Relaxed point defects in FePd2 (I4/mmm)

Each is one defect in a periodic cell, named by the atoms that it adds and removes. Nearby atoms may have rearranged, and its site needn't be the most stable one. Unless it was free, the lattice is the bulk crystal's, which may come from another functional.

One Fe vacancy (Fe16Pd34, net moment 63.2 μB), relaxed in r2SCAN:
50
Lattice="-4.1168 6.8613 -5.6345 -6.8613 -4.1168 -5.6345 -6.8613 -4.1168 5.6345" pbc="T T T"
Pd -12.339 1.371 -9.601
Pd -9.604 1.384 -9.601
Pd -10.98 0.026 -7.47
Pd -8.259 2.743 -7.47
Pd -13.703 0.023 -7.415
Pd -8.257 0.02 -7.415
Fe -15.049 -1.332 -5.635
Fe -12.285 -1.326 -5.635
Fe -9.696 -1.302 -5.635
Fe -6.902 -1.326 -5.635
Fe -12.289 1.43 -5.635
Fe -9.664 1.434 -5.635
Fe -6.908 1.438 -5.635
Fe -6.932 4.027 -5.635
Pd -8.235 -2.756 -3.966
Pd -5.501 -2.743 -3.966
Pd -10.986 -2.75 -3.869
Pd -13.715 -2.739 -3.869
Pd -13.703 0.023 -3.854
Pd -8.257 0.02 -3.854
Pd -5.495 0.007 -3.869
Pd -5.484 2.737 -3.869
Pd -10.98 0.026 -3.8
Pd -8.259 2.743 -3.8
Pd -6.861 -4.117 -1.893
Pd -12.356 -4.109 -1.766
Pd -9.58 -4.115 -1.835
Pd -12.345 -1.38 -1.766
Pd -9.583 -1.392 -1.781
Pd -6.859 -1.398 -1.835
Pd -4.137 -1.395 -1.781
Pd -6.854 1.378 -1.766
Pd -4.124 1.367 -1.766
Pd -12.339 1.371 -1.669
Pd -9.604 1.384 -1.669
Fe -10.907 -5.399 0
Fe -10.932 -2.81 0
Fe -8.176 -2.806 0
Fe -5.55 -2.802 0
Fe -8.144 -0.071 0
Fe -10.938 -0.046 0
Fe -5.555 -0.046 0
Fe -2.791 -0.04 0
Pd -9.58 -4.115 1.835
Pd -9.583 -1.392 1.781
Pd -6.859 -1.398 1.835
Pd -4.137 -1.395 1.781
Pd -6.861 -4.117 1.893
Pd -8.235 -2.756 3.966
Pd -5.501 -2.743 3.966
